Relaxed point defects in PtGe3 (Cmce)

Each is one defect in a periodic cell, named by the atoms that it adds and removes. Nearby atoms may have rearranged, and its site needn't be the most stable one. Unless it was free, the lattice is the bulk crystal's, which may come from another functional.

One Pt vacancy (Ge48Pt15), relaxed in r2SCAN:
63
Lattice="7.9077 2.9669 5.9619 7.9077 2.9669 -5.9619 -15.8153 5.9338 0" pbc="T T T"
Ge -5.303 8.124 -4.127
Ge 5.184 2.034 -3.961
Ge 7.947 3.873 -3.91
Ge -2.751 5.005 -3.934
Ge 2.767 5.052 -3.929
Ge -0.021 6.827 -3.887
Pt 1.475 3.016 -2.986
Pt -6.449 5.941 -2.971
Pt 6.472 5.92 -2.983
Pt -1.462 8.886 -2.977
Ge 0.024 5.026 -2.061
Ge -7.939 8.019 -2.064
Ge 5.175 3.86 -2.043
Ge -2.76 6.843 -2.038
Ge 2.76 6.892 -1.999
Ge -5.124 9.825 -1.992
Ge -2.736 3.846 -0.959
Ge -10.7 6.829 -0.978
Ge 5.162 6.835 -0.962
Ge -5.151 6.891 -0.999
Ge 0.098 2.007 -0.913
Ge 2.77 3.88 -0.937
Ge -7.93 5.042 -0.897
Ge 7.917 5.021 -0.925
Ge 10.68 6.842 -0.928
Ge -0.014 8.01 -0.897
Ge -2.71 9.835 -0.948
Pt 6.408 2.94 0.004
Pt -6.444 2.994 0.002
Pt -1.459 5.898 -0.02
Pt 14.521 5.924 0.006
Pt 1.453 5.957 0.011
Pt -6.469 8.927 0.003
Pt 6.442 8.892 0.001
Ge 0 3.845 0.89
Ge 7.888 6.827 0.902
Ge -7.935 6.852 0.927
Ge -2.71 7.975 0.932
Ge 2.754 8.02 0.949
Ge 0.029 9.822 0.922
Ge 2.707 1.873 0.991
Ge -2.729 2.016 0.968
Ge -10.684 5.026 0.954
Ge 5.149 5.019 0.956
Ge 10.671 5.005 1.009
Ge -5.138 5.052 0.955
Ge -2.739 5.005 2.015
Ge 2.766 5.014 2.008
Ge -5.129 8.01 1.992
Ge 5.156 2.069 2.067
Ge 7.846 3.839 2.064
Ge -0.01 6.837 2.063
Pt 1.482 2.999 2.997
Pt 6.475 5.909 2.984
Pt -6.44 5.952 2.973
Pt -1.453 8.877 2.975
Ge -0.005 5.047 3.891
Ge -2.778 6.824 3.933
Ge 2.76 6.851 3.928
Ge -7.892 7.985 3.905
Ge 5.192 3.879 3.998
Ge -5.308 9.712 4.101
Ge -5.212 7.051 5.003

One Ge vacancy (Ge47Pt16), relaxed in r2SCAN:
63
Lattice="7.9077 2.9669 5.9619 7.9077 2.9669 -5.9619 -15.8153 5.9338 0" pbc="T T T"
Ge 5.294 4.924 -4.928
Ge 5.263 2.073 -3.962
Ge 2.796 5.01 -3.962
Ge -5.267 8.008 -3.985
Ge -2.732 4.976 -3.924
Ge -0.013 6.796 -3.869
Pt 1.453 2.97 -2.992
Pt -6.466 5.884 -2.986
Pt -1.466 8.86 -2.993
Pt 6.424 6.034 -2.92
Ge -7.947 8.206 -2.288
Ge 0.017 5.004 -2.055
Ge -5.282 9.818 -2.057
Ge 5.233 3.895 -2.029
Ge -2.774 6.817 -1.993
Ge 2.722 6.836 -2.005
Ge 7.903 4.993 -1.013
Ge -10.622 6.856 -0.988
Ge -5.222 6.871 -0.986
Ge -2.835 9.755 -1.01
Ge 2.759 9.756 -0.979
Ge -2.735 3.807 -0.908
Ge 2.767 3.82 -0.933
Ge -7.906 5.067 -0.915
Ge 5.124 6.85 -0.904
Ge 10.674 6.869 -0.911
Ge -0.021 8.03 -0.859
Ge -0.024 1.974 -0.818
Pt -14.346 5.867 -0.152
Pt 14.333 5.837 -0.135
Pt -6.455 2.989 0.016
Pt -1.45 5.893 0.008
Pt 1.427 5.902 0.003
Pt 6.465 8.89 0.022
Pt 6.438 2.949 0.061
Pt -6.478 8.903 0.052
Ge -5.163 5.049 0.948
Ge -7.932 6.834 0.879
Ge 7.93 6.773 0.872
Ge -0.007 9.896 0.944
Ge 2.597 1.969 1.024
Ge -0.019 3.738 0.981
Ge -10.707 5.014 0.959
Ge 5.148 5.004 0.988
Ge 10.709 5 0.992
Ge 2.757 7.949 0.968
Ge -2.752 7.954 0.952
Ge 5.06 2.012 1.997
Ge -2.78 5.028 2.019
Ge 2.76 5.039 2.02
Ge -5.136 7.979 2.017
Ge 7.903 3.852 2.069
Ge -0.004 6.813 2.071
Pt 1.46 3.073 3.035
Pt -6.483 5.925 2.966
Pt 6.48 5.888 3.016
Pt -1.448 8.833 2.985
Ge -7.925 7.992 3.84
Ge 5.116 3.855 3.908
Ge -0.005 5.064 3.897
Ge -5.112 9.83 3.907
Ge -2.759 6.82 3.953
Ge 2.778 6.841 3.955
